Relaxed structures: Fm-3m K2S(111) on Fm-3m Rb2S(111)

1 cell of K2S(111) on 1 of Rb2S(111), with [01-1] along [10-1]; the film is strained by +4.8% and +4.8% in the plane and −3.6% along its normal. The learned potential PET-MAD placed the film on the substrate, for up to three pairs of terminations. DFT then relaxed up to 6 Å on each side of the interface, with the rest of the substrate held and the rest of the film rigid, and the same atoms of each slab alone.

The interface (10 K, 10 Rb and 10 S atoms), relaxed in r2SCAN+rVV10:
30
Lattice="5.4566 0 0 -2.7283 4.7256 0 0 0 53.76" pbc="T T F"
Rb 2.728 1.582 6.645
S 0.002 3.163 7.81
Rb 0.002 0.004 8.968
Rb 0 3.15 11.191
S 0 0 12.305
Rb 2.728 1.575 13.418
Rb 0 0 15.646
S 2.728 1.575 16.76
Rb 0 3.15 17.874
Rb 2.728 1.575 20.101
S 0 3.15 21.215
Rb 2.728 4.718 22.298
Rb 0.019 3.127 24.539
S 2.746 4.694 25.638
Rb 2.744 1.537 26.624
K 2.751 4.683 28.838
S 2.743 1.528 29.865
K 0.018 3.107 30.787
K 2.755 1.53 32.98
S 0.028 3.099 33.902
K 2.756 4.675 34.874
K 0.028 3.1 37.027
S 2.756 4.674 37.999
K 2.756 1.525 38.971
K 2.756 4.675 41.124
S 2.756 1.524 42.097
K 0.027 3.092 43.042
K 2.752 1.536 45.195
S 0.027 3.1 46.187
K 2.753 4.676 47.115

The strained slab of Fm-3m K2S(111) alone (10 K and 5 S atoms), relaxed in r2SCAN+rVV10:
15
Lattice="5.4566 0 0 -2.7283 4.7256 0 0 0 32" pbc="T T F"
K 2.743 4.695 6.899
S 2.741 1.534 7.814
K 0.025 3.115 8.793
K 2.759 1.54 10.957
S 0.028 3.099 11.888
K 2.756 4.675 12.86
K 0.028 3.1 15.013
S 2.756 4.674 15.985
K 2.756 1.525 16.957
K 2.756 4.675 19.11
S 2.756 1.524 20.082
K 0.027 3.092 21.028
K 2.752 1.536 23.181
S 0.027 3.1 24.172
K 2.753 4.676 25.101
